Relaxed structures from a DFT study of Mo on B's site in Al7BN8 (Cm)

They can include metastable forms and reference structures, such as a clean host or a free molecule. Learned potentials proposed many of the starting structures, and made any amorphous part.

A periodic cell (Al42B5MoN48, charge -2, atomic moments summing to 2.4 μB), relaxed in r2SCAN:
96
Lattice="9.7657 0 0.0055 4.8829 -9.1373 0.0027 -0.0177 0 -10.5579" pbc="T T T"
Al 5.005 -0.005 -10.55
Al 4.999 -6.078 -10.538
N 12.894 -6.085 -10.534
N 8.012 -3.064 -10.537
Al 9.882 -3.071 -10.534
N 5.468 -7.628 -9.651
Al 7.363 -7.639 -9.669
N 10.432 -7.6 -9.696
Al 12.283 -7.594 -9.665
Al 7.399 -1.556 -9.669
Al 2.48 -1.514 -9.679
N 5.548 -1.549 -9.7
Al 2.481 -4.604 -9.628
N 10.358 -4.614 -9.622
N 5.475 -4.535 -9.625
Al 7.363 -4.545 -9.625
N 10.351 -1.521 -9.647
N 8.104 -7.171 -8.07
N 3.222 -1.983 -8.082
Al 4.915 -7.614 -7.86
Al 9.893 -7.542 -7.928
Al 5.009 -1.607 -7.932
Al 9.797 -1.535 -7.856
N 12.748 -7.509 -7.802
N 3.019 -4.813 -7.78
Al 4.92 -4.58 -7.85
Al 9.803 -4.571 -7.846
N 7.901 -4.337 -7.777
N 7.863 -1.643 -7.807
Mo 2.872 -0.018 -7.186
N 5.526 -6.09 -6.995
N 10.614 -6.078 -6.994
B 12.218 -6.115 -7.003
Al 7.366 -5.969 -6.977
Al 2.483 -3.179 -6.981
N 5.729 -3.071 -6.997
N 10.408 -3.06 -6.992
B 7.334 -3.036 -7.006
N 0.576 -0.005 -7.025
N 5.429 -0.006 -7.012
Al 7.34 -0.008 -6.971
N 12.758 -6.111 -5.381
N 7.874 -3.04 -5.384
Al 4.876 -6.099 -5.278
Al 9.884 -6.106 -5.26
Al 4.999 -3.044 -5.263
Al 9.758 -3.05 -5.275
Al 0.111 -0.006 -5.26
N 8.002 -6.075 -5.239
N 3.119 -3.074 -5.242
Al 4.851 -0.007 -5.199
N 7.972 -0.005 -5.233
N 3.072 -0.002 -4.804
Al 2.494 -4.573 -4.364
N 5.497 -4.596 -4.362
Al 7.376 -4.578 -4.36
N 10.38 -4.553 -4.359
Al 7.384 -1.505 -4.353
N 5.467 -7.584 -4.34
N 10.408 -7.617 -4.344
Al 12.267 -7.644 -4.348
Al 7.353 -7.542 -4.277
Al 2.47 -1.603 -4.286
N 10.35 -1.565 -4.337
N 5.524 -1.532 -4.347
Al 4.948 -7.625 -2.566
Al 9.826 -7.595 -2.581
Al 4.95 -4.568 -2.586
Al 9.832 -4.581 -2.584
Al 4.941 -1.554 -2.584
Al 9.833 -1.524 -2.563
N 12.803 -7.751 -2.5
N 7.912 -7.413 -2.46
N 7.921 -4.667 -2.533
N 3.04 -4.484 -2.537
N 3.027 -1.737 -2.467
N 7.922 -1.4 -2.504
Al 2.517 -0.006 -1.756
N 5.703 -0.005 -1.758
N 5.693 -6.084 -1.736
B 7.353 -6.081 -1.697
N 10.424 -6.086 -1.712
Al 12.263 -6.101 -1.694
B 2.47 -3.072 -1.702
N 5.541 -3.062 -1.716
N 10.577 -3.064 -1.733
Al 7.379 -3.05 -1.696
N 0.673 -0.005 -1.728
B 7.345 -0.008 -1.723
N 7.848 -6.063 -0.165
N 2.966 -3.089 -0.171
N 7.9 -0.006 -0.139
Al 9.747 -6.105 0.004
Al 4.864 -3.044 0
Al 0.025 -0.006 -0.002
N 3.154 -0.006 -0.031

A periodic cell (Al42B5MoN48, atomic moments summing to 0.9 μB), relaxed in r2SCAN:
96
Lattice="9.7657 0 0.0055 4.8829 -9.1373 0.0027 -0.0177 0 -10.5579" pbc="T T T"
Al 0.002 -0.001 -10.554
Al 4.998 -6.077 -10.542
N 12.899 -6.089 -10.541
Al 9.881 -3.062 -10.537
N 8.016 -3.049 -10.543
N 3.119 -0.001 -10.508
Al 5.006 0.001 -10.542
Al 7.352 -7.578 -9.721
N 10.417 -7.588 -9.685
Al 12.278 -7.589 -9.673
Al 2.47 -1.562 -9.72
N 5.532 -1.549 -9.688
Al 7.393 -1.55 -9.675
N 5.479 -7.625 -9.639
Al 2.484 -4.619 -9.645
N 10.368 -4.602 -9.625
N 5.485 -4.537 -9.629
Al 7.367 -4.521 -9.642
N 10.362 -1.513 -9.635
N 8.057 -7.364 -7.997
N 3.175 -1.775 -7.998
Al 4.9 -7.604 -7.86
Al 9.93 -7.528 -7.917
Al 4.937 -4.591 -7.857
Al 9.82 -4.547 -7.853
Al 5.045 -1.608 -7.92
Al 9.783 -1.534 -7.856
N 12.74 -7.503 -7.802
N 3.03 -4.768 -7.797
N 7.914 -4.372 -7.794
N 7.854 -1.638 -7.804
Mo 7.703 -9.134 -7.093
N 5.533 -6.097 -6.998
N 10.608 -6.058 -6.994
B 12.22 -6.091 -6.993
Al 7.367 -5.975 -6.982
Al 2.484 -3.163 -6.985
N 5.724 -3.079 -6.998
B 7.337 -3.047 -6.997
N 10.416 -3.04 -6.994
N 0.615 0 -7.012
N 5.394 0 -7
Al 7.328 -0.002 -6.971
N 12.758 -6.095 -5.395
N 7.874 -3.045 -5.398
Al 4.881 -6.097 -5.277
N 8.003 -6.1 -5.252
Al 9.889 -6.091 -5.251
N 3.121 -3.04 -5.254
Al 5.007 -3.049 -5.254
Al 9.763 -3.042 -5.273
Al 0.089 0 -5.241
Al 4.908 -0.001 -5.171
N 7.964 -0.001 -5.242
N 3.054 -0.002 -5
Al 2.498 -4.551 -4.369
N 5.501 -4.598 -4.363
Al 7.381 -4.588 -4.366
N 10.383 -4.541 -4.36
Al 7.39 -1.506 -4.35
N 5.475 -7.585 -4.337
N 10.407 -7.608 -4.336
Al 12.273 -7.633 -4.347
Al 7.353 -7.547 -4.264
Al 2.469 -1.594 -4.267
N 10.358 -1.552 -4.335
N 5.524 -1.53 -4.338
Al 4.95 -7.625 -2.56
Al 9.845 -7.592 -2.567
Al 4.96 -4.563 -2.587
Al 9.842 -4.575 -2.584
Al 4.961 -1.546 -2.569
Al 9.834 -1.513 -2.558
N 12.806 -7.745 -2.504
N 7.928 -7.452 -2.46
N 7.927 -4.682 -2.534
N 3.046 -4.458 -2.537
N 3.044 -1.689 -2.463
N 7.925 -1.396 -2.506
N 5.708 -6.084 -1.735
B 7.352 -6.069 -1.709
N 10.435 -6.078 -1.716
Al 12.272 -6.091 -1.703
B 2.469 -3.072 -1.712
N 5.552 -3.059 -1.718
N 10.591 -3.053 -1.731
Al 7.388 -3.049 -1.705
N 0.677 0 -1.712
Al 2.517 -0.002 -1.7
N 5.705 0 -1.744
B 7.347 -0.002 -1.719
N 7.87 -6.047 -0.155
N 2.986 -3.093 -0.159
N 7.895 -0.002 -0.132
Al 9.771 -6.087 -0.007
Al 4.887 -3.051 -0.009

A periodic cell (Al42B5MoN48, atomic moments summing to 2.5 μB), relaxed in r2SCAN:
96
Lattice="9.7657 0 0.0055 4.8829 -9.1373 0.0027 -0.0177 0 -10.5579" pbc="T T T"
Al 0.002 0.001 -10.556
Al 9.892 -9.136 -10.543
Al 5.006 -6.082 -10.539
N 12.904 -6.093 -10.54
N 8.018 -3.051 -10.54
Al 9.884 -3.063 -10.543
N 3.126 -0.001 -10.522
Al 7.367 -7.588 -9.701
N 10.413 -7.589 -9.679
Al 12.273 -7.59 -9.673
Al 2.474 -1.566 -9.744
N 5.533 -1.55 -9.693
Al 7.39 -1.55 -9.682
N 5.484 -7.632 -9.631
Al 2.488 -4.619 -9.648
N 10.37 -4.6 -9.623
N 5.484 -4.538 -9.627
Al 7.367 -4.523 -9.637
N 10.36 -1.513 -9.639
N 3.172 -1.819 -8.054
N 8.057 -7.366 -7.987
Al 4.892 -7.603 -7.859
Al 9.911 -7.534 -7.909
Al 4.941 -4.601 -7.855
Al 9.818 -4.554 -7.851
Al 5.035 -1.625 -7.929
Al 9.764 -1.556 -7.869
N 12.735 -7.512 -7.801
N 3.033 -4.787 -7.798
N 7.912 -4.373 -7.788
N 7.844 -1.641 -7.808
Mo 2.721 -0.047 -7.05
N 5.535 -6.107 -6.994
N 10.606 -6.066 -6.993
B 12.219 -6.097 -6.996
Al 7.374 -5.995 -6.977
Al 2.488 -3.177 -7.005
N 5.721 -3.083 -6.998
B 7.334 -3.055 -6.999
N 10.417 -3.043 -6.997
N 0.592 -0.019 -7.012
N 5.366 -0.015 -6.995
Al 7.317 -0.008 -6.974
N 12.76 -6.09 -5.395
N 7.876 -3.036 -5.396
Al 4.883 -6.093 -5.275
N 3.12 -3.025 -5.268
Al 5.007 -3.045 -5.256
Al 9.767 -3.035 -5.274
Al 4.951 -9.132 -5.23
N 12.832 -9.134 -5.239
N 8.01 -6.082 -5.244
Al 9.892 -6.081 -5.248
Al 9.814 -9.126 -5.15
N 7.962 -9.104 -4.966
N 5.501 -4.592 -4.363
Al 7.383 -4.578 -4.364
Al 2.501 -4.542 -4.375
N 10.388 -4.531 -4.361
N 5.478 -7.584 -4.338
N 10.415 -7.594 -4.329
Al 12.276 -7.621 -4.343
Al 7.362 -7.523 -4.26
Al 2.483 -1.581 -4.266
N 5.525 -1.528 -4.333
Al 7.389 -1.506 -4.345
N 10.368 -1.54 -4.34
Al 4.955 -7.619 -2.558
Al 9.846 -7.582 -2.562
Al 4.963 -4.562 -2.586
Al 9.844 -4.57 -2.585
Al 4.964 -1.547 -2.564
Al 9.841 -1.511 -2.559
N 12.812 -7.743 -2.505
N 7.929 -7.436 -2.453
N 7.931 -4.675 -2.532
N 3.049 -4.458 -2.547
N 3.048 -1.684 -2.467
N 7.931 -1.391 -2.507
N 5.562 -9.134 -1.711
Al 7.402 -9.129 -1.701
N 10.591 -9.132 -1.744
B 12.233 -9.135 -1.719
N 5.712 -6.081 -1.733
B 7.358 -6.068 -1.703
N 10.44 -6.071 -1.712
Al 12.278 -6.088 -1.704
B 2.475 -3.072 -1.72
N 5.557 -3.059 -1.718
Al 7.394 -3.046 -1.703
N 10.594 -3.05 -1.737
N 2.986 -3.099 -0.18
N 7.871 -6.048 -0.149
N 7.894 0 -0.135
Al 9.772 -6.085 -0.004
Al 4.886 -3.055 -0.011

A periodic cell (Al42B5MoN48, charge +2, atomic moments summing to 0.9 μB), relaxed in r2SCAN:
96
Lattice="9.7657 0 0.0055 4.8829 -9.1373 0.0027 -0.0177 0 -10.5579" pbc="T T T"
Al 4.998 -6.079 -10.546
N 12.9 -6.096 -10.54
Al 9.881 -3.06 -10.542
N 8.017 -3.044 -10.542
N 3.119 -0.002 -10.52
Al 5.005 0 -10.546
Al 7.347 -7.589 -9.756
Al 2.465 -1.551 -9.753
N 10.389 -7.584 -9.671
Al 12.258 -7.59 -9.686
Al 2.484 -4.624 -9.655
Al 7.367 -4.517 -9.652
N 5.505 -1.553 -9.673
Al 7.374 -1.55 -9.688
N 5.479 -7.635 -9.63
N 10.371 -4.596 -9.625
N 5.488 -4.543 -9.629
N 10.363 -1.503 -9.626
Al 4.869 -7.558 -7.882
N 8.009 -7.523 -7.945
Al 9.949 -7.542 -7.901
Al 4.945 -4.593 -7.863
Al 9.83 -4.544 -7.859
N 3.131 -1.617 -7.943
Al 5.066 -1.594 -7.903
Al 9.752 -1.579 -7.878
N 12.735 -7.503 -7.804
N 3.035 -4.748 -7.803
N 7.92 -4.392 -7.8
N 7.85 -1.636 -7.807
N 5.56 -9.136 -7.005
Mo 7.53 -9.134 -6.987
N 10.283 -9.136 -6.984
N 5.541 -6.105 -6.997
N 10.595 -6.058 -6.995
B 12.215 -6.082 -6.986
Al 7.369 -5.977 -6.978
Al 2.486 -3.159 -6.981
N 5.712 -3.078 -6.998
B 7.332 -3.057 -6.988
N 10.423 -3.031 -6.994
Al 7.331 -0.001 -6.979
N 12.752 -6.096 -5.403
N 7.869 -3.045 -5.405
Al 4.88 -6.092 -5.273
N 8.009 -6.103 -5.261
N 3.127 -3.039 -5.263
Al 9.761 -3.046 -5.27
Al 9.893 -6.08 -5.246
Al 5.01 -3.059 -5.248
Al 0.044 0 -5.191
Al 4.987 -0.001 -5.173
N 7.952 -0.001 -5.249
N 3.029 -0.005 -5.136
Al 2.5 -4.553 -4.365
N 5.503 -4.603 -4.361
Al 7.382 -4.587 -4.361
N 10.385 -4.536 -4.359
N 5.49 -7.595 -4.346
N 10.39 -7.61 -4.333
Al 12.264 -7.624 -4.341
Al 2.472 -1.64 -4.251
N 5.509 -1.529 -4.335
Al 7.383 -1.516 -4.344
N 10.372 -1.543 -4.344
Al 7.357 -7.503 -4.247
Al 4.948 -7.624 -2.555
Al 9.851 -7.592 -2.552
Al 4.961 -4.563 -2.583
Al 9.843 -4.575 -2.58
Al 4.968 -1.547 -2.555
Al 9.831 -1.515 -2.553
N 12.806 -7.743 -2.513
N 7.934 -7.47 -2.47
N 7.927 -4.695 -2.531
N 3.044 -4.447 -2.534
N 3.05 -1.673 -2.474
N 7.925 -1.398 -2.515
N 5.714 -6.089 -1.737
B 7.348 -6.065 -1.711
N 10.438 -6.078 -1.715
Al 12.274 -6.088 -1.704
B 2.465 -3.077 -1.714
N 5.555 -3.061 -1.717
Al 7.391 -3.053 -1.706
N 10.597 -3.049 -1.734
N 0.672 -0.001 -1.714
Al 2.509 -0.003 -1.701
N 5.709 0 -1.742
B 7.343 -0.003 -1.724
N 7.873 -6.053 -0.145
N 2.99 -3.088 -0.147
N 7.88 -0.002 -0.134
Al 9.774 -6.076 -0.011
Al 4.891 -3.062 -0.013
Al 0.003 -0.001 -0.005

A periodic cell (Al42B5MoN48, charge -5, atomic moments summing to 1.4 μB), relaxed in r2SCAN:
96
Lattice="9.7657 0 0.0055 4.8829 -9.1373 0.0027 -0.0177 0 -10.5579" pbc="T T T"
N 7.984 -3.074 -10.508
Al 4.837 -3.046 -10.548
Al 9.857 -3.047 -10.526
Al 4.973 -0.013 -10.517
N 5.469 -7.621 -9.657
Al 7.359 -7.609 -9.699
N 10.43 -7.602 -9.701
Al 12.279 -7.595 -9.712
Al 2.477 -4.601 -9.688
N 5.526 -1.558 -9.669
Al 7.368 -4.578 -9.603
N 10.349 -4.6 -9.64
N 5.479 -4.546 -9.622
Al 7.376 -1.569 -9.615
Al 2.48 -1.487 -9.63
N 10.347 -1.503 -9.632
N 8.088 -7.042 -8.165
N 3.187 -1.988 -8.04
Al 4.933 -7.598 -7.853
Al 9.832 -7.573 -7.915
N 12.78 -7.516 -7.878
N 3.013 -4.806 -7.86
Al 9.791 -4.59 -7.855
Al 4.954 -1.554 -7.885
Al 4.913 -4.566 -7.845
N 7.891 -4.313 -7.754
N 7.893 -1.638 -7.776
Al 9.818 -1.532 -7.835
Mo 7.862 -9.057 -7.107
B 12.226 -6.12 -7.08
N 5.461 -9.132 -7.017
Al 12.262 -9.104 -6.956
N 5.511 -6.069 -6.967
N 10.598 -6.086 -7.038
Al 7.35 -5.968 -6.959
Al 2.482 -3.22 -6.965
N 10.406 -3.077 -6.988
N 5.723 -3.045 -6.989
B 7.337 -3.01 -6.999
N 5.524 -0.001 -6.996
N 12.727 -6.118 -5.599
N 7.888 -3.017 -5.369
Al 9.911 -6.12 -5.279
Al 9.78 -3.067 -5.26
Al 4.991 -3.031 -5.256
Al 0.116 0 -5.258
Al 9.758 -9.121 -5.212
N 12.872 -9.094 -5.196
Al 4.815 -6.092 -5.222
N 8.018 -6.052 -5.232
N 3.114 -3.128 -5.217
N 3.089 -0.04 -4.793
N 5.502 -7.598 -4.357
N 5.516 -4.566 -4.365
Al 7.382 -4.563 -4.35
N 10.403 -4.57 -4.358
Al 7.377 -7.554 -4.307
N 10.434 -7.61 -4.332
Al 12.332 -7.51 -4.273
Al 2.562 -4.716 -4.279
Al 2.481 -1.641 -4.262
N 10.357 -1.568 -4.333
N 5.525 -1.525 -4.333
Al 7.383 -1.469 -4.34
Al 4.849 -7.551 -2.607
Al 9.863 -7.609 -2.575
Al 4.846 -4.628 -2.612
Al 9.872 -4.573 -2.58
Al 4.923 -1.567 -2.571
Al 9.811 -1.499 -2.559
N 7.936 -7.407 -2.477
N 7.948 -4.668 -2.533
N 7.908 -1.47 -2.489
N 12.744 -7.962 -2.398
N 2.967 -4.252 -2.42
N 3.013 -1.661 -2.441
Al 12.345 -6.098 -1.895
Al 7.376 -9.097 -1.76
N 5.529 -9.097 -1.741
N 5.733 -6.079 -1.726
B 7.371 -6.076 -1.715
N 10.461 -6.088 -1.724
N 5.517 -3.097 -1.715
Al 7.359 -3.091 -1.685
B 2.47 -2.998 -1.669
N 10.536 -3.016 -1.709
N 5.669 -0.051 -1.717
B 7.332 -0.077 -1.688
N 7.874 -6.051 -0.2
N 12.907 -6.085 -0.058
N 2.955 -3.03 -0.128
N 7.89 -0.061 -0.091
Al 4.896 -9.135 -0.006
N 8.005 -9.127 -0.029
Al 5.006 -6.078 0.001
Al 9.774 -6.11 -0.013

A periodic cell (Al42B5MoN48, charge -4, atomic moments summing to 2.3 μB), relaxed in r2SCAN:
96
Lattice="9.7657 0 0.0055 4.8829 -9.1373 0.0027 -0.0177 0 -10.5579" pbc="T T T"
N 7.982 -3.066 -10.517
Al 9.854 -3.046 -10.53
Al 4.971 -0.014 -10.54
Al 7.351 -7.615 -9.674
N 10.415 -7.599 -9.713
Al 12.271 -7.594 -9.731
Al 2.47 -4.602 -9.695
N 5.519 -1.553 -9.674
N 5.458 -7.615 -9.646
Al 7.356 -4.556 -9.618
N 10.342 -4.599 -9.64
N 5.47 -4.541 -9.622
Al 7.372 -1.565 -9.634
Al 2.468 -1.485 -9.617
N 10.333 -1.506 -9.626
N 8.083 -7.14 -8.078
N 3.194 -1.949 -7.997
Al 4.889 -7.597 -7.857
Al 9.873 -7.535 -7.945
N 12.731 -7.522 -7.878
N 3.005 -4.796 -7.863
Al 9.792 -4.566 -7.859
Al 4.986 -1.593 -7.904
Al 4.904 -4.582 -7.847
N 7.889 -4.331 -7.768
N 7.848 -1.637 -7.775
Al 9.78 -1.531 -7.84
Mo 7.733 -9.089 -7.179
B 12.213 -6.108 -7.075
N 5.432 -9.133 -7.022
N 10.301 -9.125 -6.997
Al 12.22 -9.107 -6.951
N 5.505 -6.081 -6.97
N 10.585 -6.07 -7.037
Al 7.346 -5.963 -6.953
Al 2.479 -3.217 -6.955
N 5.717 -3.064 -6.988
N 10.401 -3.062 -6.99
B 7.329 -3.028 -6.985
N 12.719 -6.112 -5.602
N 7.883 -3.027 -5.377
Al 4.975 -9.135 -5.251
Al 9.913 -6.098 -5.266
Al 9.776 -3.058 -5.259
Al 9.764 -9.126 -5.172
N 12.841 -9.095 -5.203
Al 4.807 -6.097 -5.22
N 8.017 -6.071 -5.233
N 3.112 -3.119 -5.21
Al 4.989 -3.047 -5.248
N 3.092 -0.025 -4.826
N 5.492 -7.604 -4.353
N 5.517 -4.577 -4.366
N 10.4 -4.555 -4.354
Al 7.366 -7.558 -4.285
N 10.427 -7.603 -4.34
Al 12.329 -7.499 -4.267
Al 2.561 -4.709 -4.27
Al 7.382 -4.576 -4.345
Al 2.475 -1.622 -4.263
N 10.349 -1.557 -4.332
N 5.521 -1.532 -4.336
Al 7.382 -1.481 -4.336
Al 4.846 -7.553 -2.6
Al 9.859 -7.602 -2.576
Al 4.843 -4.631 -2.611
Al 9.869 -4.564 -2.576
Al 4.916 -1.571 -2.569
Al 9.809 -1.494 -2.554
N 7.933 -7.413 -2.463
N 7.943 -4.678 -2.523
N 7.905 -1.468 -2.493
N 12.74 -7.959 -2.401
N 2.966 -4.246 -2.414
N 3.009 -1.651 -2.44
Al 12.342 -6.092 -1.897
N 5.525 -9.094 -1.732
Al 7.371 -9.097 -1.739
N 5.732 -6.08 -1.721
B 7.365 -6.078 -1.704
N 10.458 -6.082 -1.732
N 5.513 -3.099 -1.721
Al 7.355 -3.09 -1.692
B 2.462 -2.989 -1.665
N 10.537 -3.009 -1.708
B 7.326 -0.079 -1.693
N 5.664 -0.049 -1.73
N 7.869 -6.056 -0.165
N 12.903 -6.083 -0.059
N 2.952 -3.022 -0.112
N 7.882 -0.056 -0.097
Al 4.889 -9.133 -0.001
N 8.006 -9.126 -0.007
Al 5.002 -6.076 0.001
Al 9.77 -6.098 -0.029
Al 4.849 -3.047 -0.001

A periodic cell (Al42B5MoN48, charge -4, atomic moments summing to 3.9 μB), relaxed in r2SCAN:
96
Lattice="9.7657 0 0.0055 4.8829 -9.1373 0.0027 -0.0177 0 -10.5579" pbc="T T T"
Al 4.873 -9.132 -10.55
N 7.987 -9.129 -10.531
N 7.985 -3.073 -10.521
Al 9.857 -3.053 -10.537
Al 4.979 -0.015 -10.547
Al 7.36 -7.597 -9.672
N 10.413 -7.605 -9.713
Al 12.262 -7.585 -9.741
Al 2.475 -4.598 -9.697
N 5.518 -1.55 -9.677
N 5.464 -7.609 -9.643
Al 7.36 -4.558 -9.62
N 10.349 -4.601 -9.642
N 5.475 -4.539 -9.625
Al 7.364 -1.573 -9.644
Al 2.472 -1.51 -9.631
N 10.336 -1.513 -9.626
N 8.129 -7.246 -8.069
N 3.243 -1.86 -8.015
Al 4.833 -7.551 -7.875
Al 9.919 -7.564 -7.912
N 12.707 -7.468 -7.899
N 3.007 -4.753 -7.865
Al 9.8 -4.575 -7.859
Al 5.031 -1.566 -7.877
Al 9.724 -1.572 -7.859
Al 4.91 -4.571 -7.848
N 7.892 -4.372 -7.773
N 7.825 -1.69 -7.797
B 12.211 -6.083 -7.081
N 5.087 -9.13 -7.019
Mo 7.284 -9.118 -7.031
N 10.415 -9.127 -6.99
Al 12.328 -9.108 -6.954
N 5.512 -6.079 -6.98
N 10.587 -6.059 -7.028
Al 7.364 -6.033 -6.972
Al 2.498 -3.143 -6.979
N 5.72 -3.075 -6.984
B 7.326 -3.052 -6.999
N 10.407 -3.059 -7.001
N 12.73 -6.104 -5.604
N 7.894 -3.033 -5.378
Al 9.921 -6.087 -5.263
Al 9.789 -3.05 -5.263
Al 4.899 -9.133 -5.21
Al 9.86 -9.124 -5.187
N 12.795 -9.094 -5.15
Al 4.819 -6.103 -5.225
N 8.029 -6.078 -5.241
N 3.123 -3.108 -5.223
Al 4.997 -3.056 -5.247
N 3.179 -0.013 -4.885
N 5.525 -4.585 -4.366
Al 7.392 -4.585 -4.356
N 10.408 -4.545 -4.354
N 5.502 -7.614 -4.349
Al 7.386 -7.57 -4.303
N 10.439 -7.582 -4.326
Al 12.331 -7.483 -4.251
Al 2.568 -4.694 -4.287
Al 2.495 -1.595 -4.299
N 5.529 -1.55 -4.326
Al 7.38 -1.5 -4.321
N 10.357 -1.544 -4.33
Al 4.852 -7.552 -2.593
Al 9.865 -7.6 -2.573
Al 4.851 -4.633 -2.615
Al 9.875 -4.564 -2.579
Al 4.919 -1.573 -2.57
N 7.937 -7.428 -2.465
N 7.949 -4.685 -2.528
N 3.011 -1.633 -2.455
N 7.914 -1.472 -2.482
Al 9.819 -1.493 -2.549
N 12.748 -7.957 -2.387
N 2.974 -4.241 -2.428
Al 12.349 -6.087 -1.9
N 5.53 -9.094 -1.72
Al 7.375 -9.097 -1.715
N 5.741 -6.081 -1.721
B 7.369 -6.081 -1.709
N 10.464 -6.08 -1.729
N 5.518 -3.101 -1.72
Al 7.36 -3.097 -1.695
B 2.465 -2.986 -1.681
N 10.546 -3.009 -1.711
N 5.668 -0.05 -1.732
B 7.334 -0.08 -1.689
N 7.875 -6.059 -0.166
N 12.908 -6.076 -0.063
N 2.958 -3.024 -0.125
N 7.886 -0.056 -0.087
Al 5.006 -6.072 -0.003
Al 9.776 -6.101 -0.025
Al 4.855 -3.045 0.001
